Relaxed structures: Im-3m Na(110) on Fm-3m Co2MnSn(110)

2 cells of Na(110) on 1 of Co2MnSn(110), with [001] along [1-10]; the film is strained by +0.3% and +0.3% in the plane and −0.1% along its normal. The learned potential PET-MAD placed the film on the substrate, for up to three pairs of terminations. DFT then relaxed up to 6 Å on each side of the interface, with the rest of the substrate held and the rest of the film rigid, and the same atoms of each slab alone.

The interface (Co12Mn6Na8Sn6), relaxed in r2SCAN+rVV10:
32
Lattice="4.197 0 0 0 5.9354 0 0 0 35.84" pbc="T T F"
Sn 2.099 0 6.888
Co 0 1.484 6.888
Mn 2.099 2.968 6.888
Co 0 4.452 6.888
Mn 0 0 8.986
Co 2.099 1.484 8.986
Sn 0 2.968 8.986
Co 2.099 4.452 8.986
Sn 2.099 0 11.085
Co 0 1.484 11.085
Mn 2.099 2.968 11.085
Co 0 4.452 11.085
Mn 0 0 13.186
Co 2.098 1.492 13.186
Sn 4.196 2.967 13.176
Co 2.098 4.444 13.185
Sn 2.098 0.001 15.256
Co 0 1.509 15.283
Mn 2.098 2.967 15.313
Co 4.195 4.426 15.281
Mn 4.196 5.932 17.253
Co 2.108 1.432 17.413
Co 2.085 4.502 17.404
Sn 4.195 2.968 17.469
Na 1.039 1.421 20.089
Na 3.061 4.535 20.076
Na 3.099 1.391 23.14
Na 0.988 4.35 23.128
Na 0.992 1.376 26.159
Na 3.09 4.343 26.159
Na 3.091 1.38 29.112
Na 0.992 4.347 29.112

The strained slab of Im-3m Na(110) alone (Na8), relaxed in r2SCAN+rVV10:
8
Lattice="4.197 0 0 0 5.9354 0 0 0 22.4" pbc="T T F"
Na 0.995 1.42 6.665
Na 3.092 4.384 6.75
Na 3.1 1.365 9.699
Na 0.988 4.333 9.726
Na 0.987 1.375 12.691
Na 3.085 4.343 12.691
Na 3.086 1.379 15.644
Na 0.987 4.347 15.644
